Relaxed structures from a DFT study of B on Se's site in Ge4Se3S (P-1)

They can include metastable forms and reference structures, such as a clean host or a free molecule. Learned potentials proposed many of the starting structures, and made any amorphous part.

A periodic cell (BGe32S8Se23, charge +3), relaxed in r2SCAN+rVV10:
64
Lattice="-11.7588 0.0165 -0.0215 3.5389 -2.9523 -10.8487 -3.7098 -11.5476 0.0072" pbc="T T T"
Ge -6.969 -7.647 -9.564
Ge -5.974 -13.38 -9.475
Ge -11.752 -13.307 -9.51
Ge -3.519 -10.523 -9.489
Ge -1.08 -7.818 -9.473
Ge 1.461 -4.894 -9.409
Ge -9.355 -10.6 -9.284
Ge -4.475 -4.692 -9.279
Se -2.462 -13.837 -9.169
Se -6.021 -10.879 -9.171
Se -9.466 -8.031 -9.208
Se -3.601 -8.02 -9.174
Se -1.092 -5.23 -9.183
Se -6.984 -5.105 -9.221
Se -8.365 -13.759 -8.941
Se -0.102 -10.912 -8.781
S -9.931 -5.209 -7.073
S -3.079 -10.912 -6.979
Se -6.543 -7.944 -7.024
Se -7.526 -2.394 -7.008
Ge -3.05 -13.231 -6.896
S -8.897 -10.786 -6.919
Se -0.665 -7.992 -6.9
S -4.026 -5.132 -6.942
Se -1.689 -2.237 -6.914
Ge -6.499 -10.457 -6.654
Ge -9.843 -7.619 -6.688
Ge -4.029 -7.563 -6.671
Ge -7.521 -4.989 -6.731
Ge -1.655 -4.81 -6.616
Ge -0.819 -10.406 -6.366
Ge -8.865 -13.122 -6.235
Ge -9.195 -1.874 -5.284
B -12.154 -11.651 -4.5
Ge -10.153 -9.6 -4.062
Ge -4.66 -9.594 -4.063
Ge -7.914 -6.916 -4.07
Ge -5.368 -3.943 -4.051
Se -10.263 -12.125 -3.999
S -2.308 -9.141 -4.009
Ge -2.174 -6.713 -3.973
Ge 0.232 -3.998 -3.983
S -9.088 -3.717 -3.987
Ge -3.093 -1.171 -3.971
Se -4.293 -12.15 -3.837
Se -5.404 -6.49 -3.755
S -7.806 -9.303 -3.66
Se -11.413 -6.491 -3.75
S -2.987 -3.559 -3.669
Ge -13.108 -10.827 -2.77
Se -11.098 -9.598 -1.683
Se -8.499 -6.398 -1.602
Se -5.932 -3.646 -1.572
Se -11.739 -3.361 -1.568
Se -4.893 -9.327 -1.503
Se -2.494 -6.429 -1.486
Se -3.466 -0.667 -1.489
Ge 0.166 -0.632 -1.459
Ge -8.493 -3.863 -1.439
Ge -7.429 -9.667 -1.297
Ge -11.074 -6.97 -1.287
Ge -2.493 -3.845 -1.27
Ge -5.001 -6.756 -1.239
Ge -5.786 -1.278 -0.635

A periodic cell (BGe32S8Se23, charge -2, atomic moments summing to 0.6 μB), relaxed in r2SCAN+rVV10:
64
Lattice="-11.7588 0.0165 -0.0215 3.5389 -2.9523 -10.8487 -3.7098 -11.5476 0.0072" pbc="T T T"
Ge -5.077 -4.325 -10.84
Ge -11.771 -13.45 -9.567
Ge -6.94 -7.637 -9.554
Ge -5.88 -13.442 -9.525
Ge -9.295 -10.624 -9.489
Ge -1.097 -7.613 -9.479
Ge -3.413 -10.489 -9.41
Se -7.113 -5.125 -9.367
Ge 1.323 -4.815 -9.437
Se -8.379 -13.744 -9.343
Se -2.5 -13.831 -9.167
Se -5.927 -10.888 -9.212
Se -0.054 -10.937 -9.197
Se -9.436 -8.064 -9.234
Se -3.576 -7.971 -9.14
Se -1.221 -5.118 -9.143
S -8.839 -10.974 -7.083
S -9.872 -5.172 -7.076
Se -7.597 -2.24 -7.066
S -2.966 -10.916 -7.035
Se -6.54 -7.955 -7.022
Se -0.607 -8.009 -6.989
Se -1.794 -2.185 -7.012
S -4.084 -5.121 -6.946
Ge -7.465 -4.771 -6.848
Ge -5.078 -1.876 -6.829
Ge -12.342 -10.542 -6.698
Ge -6.48 -10.52 -6.732
Ge -9.836 -7.575 -6.741
Ge -2.959 -13.323 -6.632
Ge -4.026 -7.45 -6.598
Ge -1.781 -4.747 -6.626
Ge -5.357 -4.044 -4.27
Ge -4.328 -9.75 -4.151
Ge -10.247 -9.772 -4.114
Ge -7.9 -6.961 -4.108
Ge -2.014 -6.966 -4.118
Ge -11.295 -3.934 -4.096
Ge -3.141 -1.164 -4.08
Se -10.305 -12.285 -3.792
Se -4.337 -12.295 -3.841
S -7.844 -9.377 -3.79
S -1.964 -9.365 -3.785
Se -5.376 -6.554 -3.786
Se -11.255 -6.504 -3.84
S -3.021 -3.583 -3.762
S -8.958 -3.462 -3.699
Ge -9.191 -0.991 -3.706
Se -5.96 -3.603 -1.693
Se -10.763 -9.399 -1.645
Se -4.851 -9.394 -1.622
Se -8.351 -6.496 -1.617
Se -2.446 -6.471 -1.608
Se -11.841 -3.574 -1.624
Se -3.532 -0.694 -1.592
B -9.625 -0.532 -1.648
Ge -13.267 -9.979 -1.42
Ge -7.377 -9.706 -1.397
Ge -8.448 -3.922 -1.398
Ge -2.591 -3.931 -1.373
Ge -6.058 -1.107 -1.356
Ge -10.855 -6.881 -1.335
Ge -4.926 -6.874 -1.264
Ge 0.091 -1.04 -1.344

A periodic cell (BGe32S8Se23, atomic moments summing to 0.6 μB), relaxed in r2SCAN+rVV10:
64
Lattice="-11.7588 0.0165 -0.0215 3.5389 -2.9523 -10.8487 -3.7098 -11.5476 0.0072" pbc="T T T"
Ge -11.745 -13.403 -9.63
Ge -6.924 -7.742 -9.576
Ge -5.813 -13.431 -9.481
Ge -9.313 -10.582 -9.459
Ge -1.059 -7.637 -9.525
Ge 1.399 -4.748 -9.483
Ge -3.424 -10.555 -9.442
Ge -4.363 -4.793 -9.429
Se -6.911 -5.173 -9.334
Se -8.319 -13.814 -9.241
Se -2.465 -13.781 -9.211
Se -5.946 -10.911 -9.231
Se -0.072 -10.907 -9.2
Se -9.43 -8.039 -9.241
Se -3.563 -8.014 -9.218
Se -1.14 -5.1 -9.226
S -8.858 -10.942 -7.078
S -2.98 -10.901 -7.068
Se -6.522 -7.96 -7.059
S -9.88 -5.132 -7.108
S -4.028 -5.129 -7.053
Se -7.571 -2.208 -7.104
Se -0.626 -7.962 -7.023
Se -1.695 -2.18 -6.965
Ge -8.771 -13.354 -6.75
Ge -7.53 -4.716 -6.8
Ge -2.87 -13.297 -6.67
Ge -12.361 -10.499 -6.716
Ge -6.47 -10.515 -6.744
Ge -9.859 -7.547 -6.738
Ge -4.003 -7.546 -6.72
Ge -1.632 -4.733 -6.726
Ge -4.456 -9.635 -4.178
Ge -10.31 -9.777 -4.13
Ge -7.971 -6.947 -4.112
Ge -2.114 -6.763 -4.127
Ge -11.294 -3.952 -4.131
Ge -5.435 -3.928 -4.124
Ge -9.049 -1.182 -4.033
Ge -2.937 -1.15 -3.961
S -2.128 -9.15 -3.922
Se -11.329 -6.495 -3.861
Se -10.247 -12.307 -3.78
S -7.927 -9.356 -3.766
Se -5.433 -6.481 -3.833
S -8.92 -3.597 -3.804
Se -3.966 -12.084 -3.668
S -3.022 -3.526 -3.725
B -13.991 -12.026 -2.394
Ge -13.567 -10 -1.741
Se -10.985 -9.483 -1.709
Se -4.946 -9.313 -1.652
Se -8.421 -6.488 -1.622
Se -2.503 -6.452 -1.617
Se -11.83 -3.664 -1.637
Se -5.955 -3.616 -1.638
Se -3.525 -0.681 -1.544
Ge -7.457 -9.683 -1.392
Ge -10.973 -6.945 -1.356
Ge -8.504 -3.943 -1.445
Ge -5.02 -6.805 -1.317
Ge -2.591 -3.936 -1.337
Ge -6.048 -1.094 -1.298
Ge -11.508 -1.288 -0.877

A periodic cell (BGe32S8Se23, charge +2, atomic moments summing to 0.6 μB), relaxed in r2SCAN+rVV10:
64
Lattice="-11.7588 0.0165 -0.0215 3.5389 -2.9523 -10.8487 -3.7098 -11.5476 0.0072" pbc="T T T"
Ge -11.744 -13.396 -9.589
Ge -1.009 -7.584 -9.578
Ge -5.826 -13.423 -9.526
Ge -9.249 -10.576 -9.455
Ge -3.408 -10.627 -9.508
Ge -6.958 -7.716 -9.521
Ge 1.353 -4.73 -9.451
Ge -4.421 -4.769 -9.42
Se -8.338 -13.805 -9.272
Se -2.473 -13.768 -9.257
Se -5.935 -10.899 -9.26
Se -0.028 -10.902 -9.31
Se -6.984 -5.15 -9.315
Se -1.185 -5.062 -9.25
Se -3.511 -8.06 -9.229
Se -9.425 -8.042 -9.199
S -8.817 -10.96 -7.08
S -2.951 -10.875 -7.136
Se -0.649 -7.92 -7.074
S -9.932 -5.084 -7.089
Se -7.565 -2.198 -7.06
Se -6.54 -7.949 -7.037
S -4.081 -5.102 -7.049
Se -1.696 -2.173 -7.008
Ge -8.729 -13.365 -6.757
Ge -6.431 -10.534 -6.763
Ge -0.567 -10.462 -6.845
Ge -7.578 -4.723 -6.801
Ge -2.883 -13.278 -6.75
Ge -9.901 -7.502 -6.698
Ge -1.662 -4.724 -6.743
Ge -4.071 -7.481 -6.632
Ge -12.508 -12.411 -4.573
Ge -10.153 -9.743 -4.202
Ge -4.37 -9.696 -4.195
Ge -5.464 -4.018 -4.16
Ge -7.913 -6.924 -4.125
Ge -2.043 -6.773 -4.107
S -2.031 -9.23 -4.003
Ge -3.005 -1.202 -4.02
Se -10.045 -12.268 -3.901
Se -5.383 -6.559 -3.875
Ge 0.261 -3.741 -3.86
Se -3.984 -12.203 -3.782
S -7.815 -9.324 -3.791
Se -11.287 -6.352 -3.833
S -3.043 -3.59 -3.778
S -9.411 -2.479 -2.983
B -10.358 -0.909 -2.527
Ge -13.34 -10.387 -2.051
Se -10.935 -9.534 -1.749
Se -4.83 -9.434 -1.676
Se -5.934 -3.673 -1.653
Se -8.417 -6.571 -1.604
Se -2.501 -6.492 -1.615
Se -3.528 -0.723 -1.577
Ge -7.362 -9.723 -1.404
Ge -10.979 -6.951 -1.364
Ge -4.978 -6.922 -1.352
Se -12.029 -3.65 -1.445
Ge -6.053 -1.145 -1.378
Ge -2.794 -3.979 -1.339
Ge -11.71 -1.244 -0.771
Ge -8.242 -4.254 -0.612

A periodic cell (BGe32S8Se23, charge -3), relaxed in r2SCAN+rVV10:
64
Lattice="-11.7588 0.0165 -0.0215 3.5389 -2.9523 -10.8487 -3.7098 -11.5476 0.0072" pbc="T T T"
Ge -4.652 -4.698 -9.63
Ge -5.869 -13.48 -9.45
Ge -1.094 -7.694 -9.457
Ge -6.997 -7.601 -9.509
Ge -3.45 -10.586 -9.432
Ge -9.33 -10.533 -9.374
Ge 1.36 -4.806 -9.384
Se -8.366 -13.773 -9.173
Se -2.396 -13.827 -9.236
Se -0.058 -10.98 -9.192
Se -5.956 -10.946 -9.182
Se -3.596 -8.061 -9.203
Se -9.493 -7.969 -9.219
Se -1.197 -5.169 -9.231
Se -7.104 -5.102 -9.19
Ge -11.565 -13.56 -8.99
S -2.952 -10.984 -7.077
S -4.1 -5.148 -7.138
S -8.903 -10.874 -7.042
Se -6.57 -7.983 -7.012
Se -0.666 -8.001 -6.957
S -10.016 -5.093 -7.047
B -7.472 -2.324 -6.957
Se -1.717 -2.254 -6.972
Ge -12.337 -10.574 -6.792
Ge 0.835 -1.859 -6.813
Ge -6.552 -10.528 -6.694
Ge -9.898 -7.459 -6.708
Ge -4.062 -7.513 -6.709
Ge -1.733 -4.802 -6.745
Ge -7.514 -4.412 -6.638
Ge -5.409 -1.899 -6.644
Ge -8.526 -1.484 -5.363
Ge -7.96 -6.816 -4.175
Ge -11.308 -3.98 -4.181
Ge -5.463 -3.886 -4.171
Ge -6.85 -12.625 -4.142
Ge -4.329 -9.772 -4.104
Ge -10.222 -9.742 -4.147
Ge -2.065 -7.011 -4.111
Se -10.048 -12.237 -3.914
Se -5.433 -6.429 -3.859
S -8.955 -3.718 -3.929
Se -4.279 -12.269 -3.77
S -7.852 -9.269 -3.811
Se -11.324 -6.534 -3.827
S -3.093 -3.51 -3.798
S -1.977 -9.371 -3.707
Se -11.848 -3.572 -1.673
Se -6.033 -3.527 -1.679
Se -9.404 -0.704 -1.659
Se -10.743 -9.388 -1.633
Se -4.902 -9.314 -1.633
Se -8.374 -6.433 -1.624
Se -2.504 -6.431 -1.618
Ge -8.569 -3.842 -1.569
Se -3.572 -0.624 -1.603
Ge -7.427 -9.64 -1.445
Ge -5.001 -6.798 -1.36
Ge -2.607 -3.889 -1.441
Ge -6.116 -0.99 -1.413
Ge -13.264 -9.819 -1.272
Ge -10.854 -6.86 -1.316
Ge -0.07 -1.04 -1.228

A periodic cell (BGe32S8Se23, charge -1), relaxed in r2SCAN+rVV10:
64
Lattice="-11.7588 0.0165 -0.0215 3.5389 -2.9523 -10.8487 -3.7098 -11.5476 0.0072" pbc="T T T"
Ge -4.63 -4.707 -9.579
Ge -5.868 -13.423 -9.457
Ge -7 -7.652 -9.523
Ge -9.359 -10.579 -9.398
Ge -3.418 -10.559 -9.392
Ge -1.091 -7.652 -9.441
Ge 1.325 -4.759 -9.398
Se -8.391 -13.75 -9.217
Se -5.943 -10.897 -9.189
Se -9.485 -8.021 -9.202
Se -3.585 -8.033 -9.178
Se -7.112 -5.112 -9.217
Se -1.193 -5.12 -9.159
Ge -11.577 -13.585 -9.052
Se -2.39 -13.813 -9.04
Se -0.06 -11.032 -9.027
S -4.139 -5.118 -7.113
S -8.88 -10.962 -7.031
S -2.999 -10.915 -6.995
Se -6.57 -7.981 -7.019
S -9.916 -5.124 -7.044
Se -1.806 -2.192 -6.954
Se -0.639 -7.958 -6.948
B -7.447 -2.366 -6.912
Ge -7.62 -4.494 -6.767
Ge -9.097 -13.349 -6.748
Ge -6.496 -10.538 -6.686
Ge -9.859 -7.534 -6.688
Ge -4.067 -7.496 -6.677
Ge -1.79 -4.739 -6.672
Ge -2.975 -13.309 -6.586
Ge -12.396 -10.5 -6.606
Ge -8.459 -1.579 -5.275
Ge -7.944 -6.878 -4.172
Ge 0.448 -3.958 -4.153
Ge -6.79 -12.654 -4.133
Ge -10.268 -9.739 -4.134
Ge -4.348 -9.75 -4.076
Ge -2.068 -6.97 -4.096
Ge -5.437 -3.915 -4.145
S -8.911 -3.632 -3.969
Se -10.12 -12.284 -3.94
Se -4.27 -12.27 -3.763
S -7.882 -9.304 -3.81
Se -11.302 -6.498 -3.835
Se -5.415 -6.465 -3.837
S -3.057 -3.539 -3.78
S -1.989 -9.347 -3.709
Se -8.38 -6.394 -1.655
Se -11.813 -3.576 -1.666
Se -9.42 -0.689 -1.656
Se -10.758 -9.381 -1.633
Se -4.903 -9.342 -1.593
Se -2.504 -6.445 -1.593
Ge -8.512 -3.816 -1.555
Se -5.981 -3.555 -1.646
Se -3.599 -0.641 -1.618
Ge -7.432 -9.656 -1.438
Ge -2.581 -3.902 -1.422
Ge -6.121 -1.03 -1.399
Ge -13.28 -9.795 -1.304
Ge -10.858 -6.84 -1.336
Ge -5.004 -6.819 -1.333
Ge -0.076 -1.047 -1.224

A periodic cell (BGe32S8Se23, charge -2, atomic moments summing to 0.6 μB), relaxed in r2SCAN+rVV10:
64
Lattice="-11.7588 0.0165 -0.0215 3.5389 -2.9523 -10.8487 -3.7098 -11.5476 0.0072" pbc="T T T"
Ge -4.668 -4.673 -9.659
Ge -5.884 -13.447 -9.461
Ge -1.088 -7.677 -9.459
Ge -6.995 -7.62 -9.515
Ge -9.344 -10.558 -9.391
Ge -3.436 -10.569 -9.42
Ge 1.344 -4.797 -9.399
Se -2.394 -13.832 -9.158
Se -8.394 -13.741 -9.2
Se -5.955 -10.917 -9.193
Se -9.486 -7.996 -9.216
Se -3.585 -8.041 -9.205
Se -7.12 -5.102 -9.208
Se -1.195 -5.15 -9.21
Se -0.062 -11.017 -9.131
Ge -11.56 -13.59 -9.04
S -4.121 -5.13 -7.146
S -2.975 -10.954 -7.048
S -8.892 -10.912 -7.039
Se -6.569 -7.978 -7.015
Se -0.651 -7.985 -6.962
S -9.97 -5.11 -7.05
Se -1.766 -2.22 -6.976
B -7.48 -2.331 -6.95
Ge -2.929 -13.369 -6.725
Ge -12.36 -10.541 -6.72
Ge -6.521 -10.529 -6.693
Ge -9.875 -7.502 -6.701
Ge -4.061 -7.496 -6.709
Ge -1.773 -4.774 -6.727
Ge -7.599 -4.449 -6.698
Ge -5.411 -1.826 -6.692
Ge -8.504 -1.53 -5.302
Ge -7.948 -6.858 -4.173
Ge -11.313 -3.97 -4.188
Ge -5.445 -3.905 -4.173
Ge -6.801 -12.641 -4.139
Ge -4.326 -9.773 -4.101
Ge -10.241 -9.738 -4.144
Ge -2.063 -7.002 -4.115
S -8.933 -3.675 -3.961
Se -10.088 -12.256 -3.934
Se -5.421 -6.451 -3.856
Se -4.26 -12.281 -3.773
S -7.861 -9.29 -3.813
Se -11.312 -6.524 -3.838
S -3.072 -3.525 -3.798
S -1.973 -9.373 -3.713
Se -11.829 -3.577 -1.678
Se -6.004 -3.541 -1.679
Se -10.745 -9.388 -1.635
Se -4.898 -9.329 -1.627
Se -8.373 -6.415 -1.643
Se -2.496 -6.441 -1.616
Ge -8.536 -3.831 -1.575
Se -9.405 -0.706 -1.641
Se -3.579 -0.634 -1.616
Ge -7.42 -9.649 -1.446
Ge -4.995 -6.812 -1.356
Ge -2.593 -3.901 -1.44
Ge -6.11 -1.012 -1.418
Ge -13.266 -9.807 -1.294
Ge -10.853 -6.851 -1.335
Ge -0.074 -1.049 -1.231

A periodic cell (BGe32S8Se23, charge +3), relaxed in r2SCAN+rVV10:
64
Lattice="-11.7588 0.0165 -0.0215 3.5389 -2.9523 -10.8487 -3.7098 -11.5476 0.0072" pbc="T T T"
Ge -11.842 -13.445 -9.539
Ge -5.923 -13.396 -9.528
Ge -3.549 -10.485 -9.544
Ge -6.973 -7.591 -9.481
Ge -9.278 -10.565 -9.409
Ge -1.131 -7.701 -9.434
Ge 1.357 -4.886 -9.332
Ge -4.537 -4.789 -9.318
Se -2.539 -13.871 -9.172
Se -8.417 -13.791 -9.181
Se -6.027 -10.869 -9.166
Se -9.468 -8.033 -9.206
Se -3.637 -7.969 -9.182
Se -0.096 -10.952 -9.116
Se -1.169 -5.199 -9.099
Se -7.067 -5.068 -9.137
S -3.119 -10.905 -7.116
S -8.891 -10.876 -7.041
Se -6.583 -7.937 -6.96
S -9.961 -5.234 -6.976
S -4.099 -5.103 -6.961
Se -7.53 -2.28 -6.986
Se -1.782 -2.231 -7.011
Ge -0.88 -10.518 -6.869
Se -0.666 -8.12 -6.843
Ge -3.031 -13.359 -6.728
Ge -8.678 -13.285 -6.705
Ge -6.517 -10.471 -6.657
Ge -9.824 -7.657 -6.695
Ge -4.063 -7.535 -6.659
Ge -7.587 -4.909 -6.621
Ge -1.715 -4.764 -6.635
Ge -12.082 -12.341 -5.208
Ge -4.442 -9.601 -4.058
Ge -5.395 -3.939 -4.089
Se -4.312 -12.132 -3.998
Ge -10.248 -9.498 -3.988
Ge -7.89 -6.879 -4.043
Ge -2.079 -6.939 -3.977
Ge 0.246 -4.012 -3.989
Ge -3.138 -1.127 -4.013
Se -10.04 -12.059 -3.943
Se -5.385 -6.467 -3.759
S -8.964 -3.602 -3.833
B -9.433 -1.875 -3.766
S -2.06 -9.402 -3.679
S -7.872 -9.251 -3.663
Se -11.342 -6.497 -3.698
S -2.998 -3.519 -3.696
Ge -10.652 -0.997 -2.306
Se -8.404 -6.407 -1.555
Se -5.959 -3.569 -1.619
Se -11.692 -3.243 -1.569
Se -10.923 -9.415 -1.537
Se -4.898 -9.354 -1.538
Se -2.468 -6.38 -1.507
Se -3.646 -0.656 -1.546
Ge -13.559 -9.931 -1.383
Ge -7.435 -9.651 -1.29
Ge -4.983 -6.783 -1.257
Ge -8.485 -3.919 -1.327
Ge -2.535 -3.771 -1.313
Ge -6.143 -1.065 -1.321
Ge -10.944 -6.866 -1.199

A periodic cell (BGe32S8Se23, charge +3), relaxed in r2SCAN+rVV10:
64
Lattice="-11.7588 0.0165 -0.0215 3.5389 -2.9523 -10.8487 -3.7098 -11.5476 0.0072" pbc="T T T"
Se -6.729 -5.382 -9.758
Ge -11.814 -13.421 -9.59
Ge -5.924 -13.392 -9.516
Ge -3.492 -10.519 -9.474
Ge -6.849 -7.923 -9.509
Ge -1.085 -7.636 -9.507
Ge -9.314 -10.588 -9.421
Ge -4.239 -4.769 -9.433
Ge 1.434 -4.778 -9.398
Se -2.524 -13.803 -9.265
Se -0.102 -10.909 -9.253
Se -8.407 -13.809 -9.212
Se -5.985 -10.884 -9.165
Se -9.412 -8.053 -9.244
Se -3.585 -7.973 -9.236
Se -1.087 -5.128 -9.191
S -8.888 -10.888 -7.071
S -3.035 -10.886 -7.108
S -4.074 -5.126 -7.056
Se -0.648 -8.01 -7.002
Se -6.528 -7.883 -7.004
S -9.948 -5.167 -6.998
Se -7.565 -2.228 -7.003
Se -1.743 -2.183 -7.011
Ge -2.956 -13.3 -6.797
Ge -0.68 -10.513 -6.846
Ge -8.735 -13.306 -6.706
Ge -6.513 -10.451 -6.667
Ge -9.861 -7.594 -6.727
Ge -4.003 -7.548 -6.729
Ge -1.684 -4.712 -6.721
Ge -7.795 -4.709 -6.016
Ge -12.408 -12.549 -5.019
Ge 0.327 -4.027 -4.395
Ge -2.018 -7.015 -4.284
Ge -4.37 -9.792 -4.118
Ge -10.301 -9.548 -4.123
S -8.993 -3.529 -4.11
Ge -7.893 -6.82 -4.024
Ge -5.343 -3.931 -4.048
Ge -3.011 -1.194 -4.021
Se -10.136 -12.086 -3.929
Se -11.28 -6.487 -3.923
Se -4.156 -12.31 -3.807
S -1.979 -9.41 -3.775
Se -5.383 -6.46 -3.755
S -7.921 -9.172 -3.728
S -3.02 -3.597 -3.514
Ge -8.529 -3.721 -1.843
Se -11.761 -3.597 -1.758
Se -2.415 -6.638 -1.663
Se -4.947 -9.379 -1.62
Se -10.874 -9.181 -1.605
Se -8.443 -6.171 -1.572
Se -6.133 -3.401 -1.608
Se -3.643 -0.611 -1.58
Ge -13.369 -9.289 -1.413
Ge -10.958 -6.634 -1.379
Ge 0.205 -1.043 -1.356
Ge -6.17 -0.857 -1.407
Ge -7.455 -9.631 -1.349
Ge -4.96 -6.884 -1.261
Ge -2.495 -4.094 -1.082
B -10.079 -2.548 -0.96

A periodic cell (BGe32S8Se23, charge +2, atomic moments summing to 0.6 μB), relaxed in r2SCAN+rVV10:
64
Lattice="-11.7588 0.0165 -0.0215 3.5389 -2.9523 -10.8487 -3.7098 -11.5476 0.0072" pbc="T T T"
Ge -6.976 -7.644 -9.563
Ge -11.783 -13.351 -9.498
Ge -6.02 -13.378 -9.485
Ge -3.523 -10.495 -9.504
Ge -1.07 -7.797 -9.471
Ge 1.468 -4.876 -9.395
Se -2.493 -13.845 -9.254
Ge -9.368 -10.597 -9.291
Ge -4.499 -4.673 -9.298
Se -6.034 -10.872 -9.176
Se -9.473 -8.026 -9.203
Se -3.6 -7.981 -9.195
Se -1.085 -5.215 -9.164
Se -6.997 -5.105 -9.215
Se -8.439 -13.733 -9.022
Se -0.11 -10.932 -8.795
S -3.127 -10.822 -7.021
Se -6.538 -7.944 -7.022
S -9.931 -5.184 -7.047
S -4.056 -5.115 -6.956
Se -7.578 -2.375 -6.99
Se -1.805 -2.204 -6.952
Ge -3.104 -13.202 -6.93
S -8.896 -10.798 -6.936
Se -0.665 -7.99 -6.903
Ge -6.498 -10.461 -6.659
Ge -9.85 -7.605 -6.684
Ge -4.028 -7.551 -6.688
Ge -7.523 -4.948 -6.713
Ge -1.705 -4.742 -6.598
Ge -0.851 -10.43 -6.39
Ge -8.866 -13.149 -6.305
Ge -9.267 -1.936 -5.212
B -12.154 -11.674 -4.529
Ge -10.143 -9.629 -4.078
Ge -4.657 -9.58 -4.093
Se -10.259 -12.136 -4.034
S -2.303 -9.132 -4.016
Ge -7.93 -6.915 -4.008
Ge -2.136 -6.702 -3.977
Ge -11.346 -3.986 -3.973
Ge -5.382 -3.927 -4.034
Ge -3.109 -1.161 -3.99
Se -4.303 -12.136 -3.872
Se -5.408 -6.477 -3.75
S -8.933 -3.747 -3.755
S -7.797 -9.325 -3.659
Se -11.374 -6.51 -3.733
S -2.979 -3.558 -3.696
Ge -13.1 -10.836 -2.805
Se -11.096 -9.626 -1.691
Se -11.725 -3.335 -1.563
Se -4.878 -9.318 -1.536
Se -8.462 -6.517 -1.518
Se -2.478 -6.415 -1.492
Se -5.892 -3.666 -1.544
Se -3.435 -0.696 -1.495
Ge 0.163 -0.597 -1.489
Ge -7.406 -9.694 -1.295
Ge -11.058 -7.017 -1.267
Ge -8.452 -3.963 -1.313
Ge -2.476 -3.819 -1.301
Ge -4.982 -6.754 -1.241
Ge -5.753 -1.296 -0.604

A periodic cell (BGe32S8Se23, charge +1), relaxed in r2SCAN+rVV10:
64
Lattice="-11.7588 0.0165 -0.0215 3.5389 -2.9523 -10.8487 -3.7098 -11.5476 0.0072" pbc="T T T"
Ge -11.744 -13.38 -9.619
Ge -6.912 -7.745 -9.579
Ge -5.799 -13.414 -9.466
Ge -3.44 -10.546 -9.479
Ge -1.049 -7.643 -9.536
Ge 1.398 -4.728 -9.464
Ge -9.306 -10.591 -9.441
Se -6.878 -5.161 -9.382
Ge -4.331 -4.78 -9.429
Se -8.297 -13.81 -9.233
Se -2.457 -13.766 -9.152
Se -5.963 -10.897 -9.245
Se -0.071 -10.891 -9.19
Se -9.417 -8.046 -9.244
Se -3.56 -8.004 -9.232
Se -1.131 -5.097 -9.227
S -8.853 -10.927 -7.064
S -3.001 -10.85 -7.093
Se -6.527 -7.953 -7.07
S -9.868 -5.121 -7.114
S -4.019 -5.105 -7.061
Se -7.558 -2.218 -7.113
Se -0.628 -7.967 -7.029
Se -1.693 -2.169 -6.953
Ge -8.761 -13.348 -6.76
Ge -6.464 -10.506 -6.753
Ge -9.856 -7.544 -6.751
Ge -7.513 -4.722 -6.824
Ge -0.625 -10.507 -6.696
Ge -4.009 -7.537 -6.737
Ge -1.625 -4.729 -6.713
Ge -2.895 -13.229 -6.636
Ge -10.317 -9.798 -4.152
Ge -4.504 -9.572 -4.202
Ge -11.265 -3.956 -4.153
Ge -7.975 -6.975 -4.103
Ge -2.123 -6.71 -4.123
Ge -5.433 -3.931 -4.118
S -2.165 -9.109 -3.968
Ge -8.993 -1.243 -3.967
Ge -2.965 -1.162 -3.97
Se -11.327 -6.483 -3.857
Se -5.443 -6.485 -3.829
Se -10.261 -12.317 -3.716
Se -3.989 -12.043 -3.747
S -7.947 -9.387 -3.737
S -8.898 -3.621 -3.748
S -3.022 -3.543 -3.717
B -14.089 -12.005 -2.491
Ge -13.587 -10.019 -1.853
Se -11.08 -9.506 -1.73
Se -4.946 -9.322 -1.657
Se -11.839 -3.66 -1.656
Se -8.424 -6.526 -1.619
Se -2.506 -6.454 -1.615
Se -5.926 -3.649 -1.616
Se -3.48 -0.7 -1.54
Ge -7.444 -9.697 -1.359
Ge -8.47 -4 -1.356
Ge -11.003 -6.953 -1.343
Ge -5.027 -6.811 -1.315
Ge -2.612 -3.942 -1.325
Ge -5.984 -1.141 -1.189
Ge -11.451 -1.363 -0.901

A periodic cell (BGe32S8Se23, charge +1), relaxed in r2SCAN+rVV10:
64
Lattice="-11.7588 0.0165 -0.0215 3.5389 -2.9523 -10.8487 -3.7098 -11.5476 0.0072" pbc="T T T"
Ge -11.725 -13.396 -9.615
Ge -5.821 -13.423 -9.453
Ge -3.439 -10.554 -9.461
Ge -6.925 -7.733 -9.539
Ge -1.067 -7.647 -9.534
Ge -9.302 -10.584 -9.421
Ge -4.37 -4.796 -9.406
Ge 1.403 -4.767 -9.45
Se -6.906 -5.168 -9.314
Se -8.32 -13.816 -9.217
Se -2.448 -13.786 -9.209
Se -5.962 -10.903 -9.234
Se -0.067 -10.898 -9.191
Se -9.434 -8.044 -9.217
Se -3.574 -8.018 -9.22
Se -1.142 -5.102 -9.226
S -2.988 -10.886 -7.08
S -9.903 -5.105 -7.079
Se -7.561 -2.22 -7.103
S -8.851 -10.926 -7.046
Se -6.531 -7.976 -7.034
Se -0.64 -7.963 -7.028
S -4.033 -5.116 -7.045
Se -1.69 -2.186 -6.954
Ge -7.541 -4.726 -6.773
Ge -8.768 -13.347 -6.748
Ge -2.877 -13.283 -6.693
Ge -6.453 -10.524 -6.743
Ge -0.613 -10.512 -6.7
Ge -9.879 -7.531 -6.724
Ge -4.015 -7.545 -6.732
Ge -1.638 -4.746 -6.723
Ge -10.231 -9.802 -4.162
Ge -4.456 -9.652 -4.218
Ge -11.283 -3.913 -4.151
Ge -7.979 -6.949 -4.065
Ge -2.121 -6.685 -4.125
Ge -5.514 -3.964 -4.083
Ge -8.947 -1.194 -4.11
S -2.132 -9.104 -4.013
Ge -3.216 -1.182 -3.986
Se -11.334 -6.461 -3.868
Se -5.461 -6.498 -3.792
S -8.911 -3.592 -3.751
Se -10.125 -12.309 -3.729
Se -3.928 -12.081 -3.666
S -7.906 -9.353 -3.689
S -3.114 -3.532 -3.715
B -14.024 -12.059 -2.462
Ge -13.44 -10.098 -2
Se -11.064 -9.493 -1.708
Se -4.867 -9.332 -1.664
Se -8.469 -6.478 -1.594
Se -2.5 -6.453 -1.616
Se -11.846 -3.643 -1.65
Se -5.967 -3.632 -1.587
Se -3.466 -0.708 -1.519
Ge -11.03 -6.886 -1.362
Ge -8.519 -3.939 -1.366
Ge -7.363 -9.706 -1.307
Ge -5.008 -6.828 -1.287
Ge -2.608 -3.93 -1.316
Ge -5.981 -1.116 -1.18
Ge -11.492 -1.296 -0.882
